Relaxed crystal structures

BaIn2Ge2 (P-3m1), relaxed in r2SCAN:
{"group": "P-3m1", "cell": {"a": 4.559, "c": 7.921}, "sites": [["Ba", "1a", 0, 0, 0], ["In", "2d", "1/3", "2/3", 0.3674], ["Ge", "2d", "1/3", "2/3", 0.7346]]}

Mg2InGe2 (P4/mbm), relaxed in r2SCAN:
{"group": "P4/mbm", "cell": {"a": 7.29, "c": 3.928}, "sites": [["Mg", "4g", 0.1759, 0.6759, 0], ["In", "2b", 0, 0, 0.5], ["Ge", "4h", 0.3794, 0.8794, 0.5]]}

PtInGe (Cmce), relaxed in r2SCAN:
{"group": "Cmce", "cell": {"a": 12.296, "b": 6.091, "c": 6.095}, "sites": [["Pt", "8d", 0.1098, 0, 0], ["In", "8e", 0.25, 0.249, 0.25], ["Ge", "8f", 0, 0.3519, 0.1476]]}

ZnInGeAs3 (I-42d), no spin, relaxed in r2SCAN:
{"group": "I-42d", "cell": {"a": 5.809, "c": 34.768}, "sites": [["In", "4a", 0, 0, 0], ["In", "4b", 0, 0, 0.5], ["Zn", "8c", 0, 0, 0.165], ["Ge", "8c", 0, 0, 0.3359], ["As", "8d", 0.2472, 0.25, 0.125], ["As", "16e", 0.7486, 0.2452, 0.0465]]}
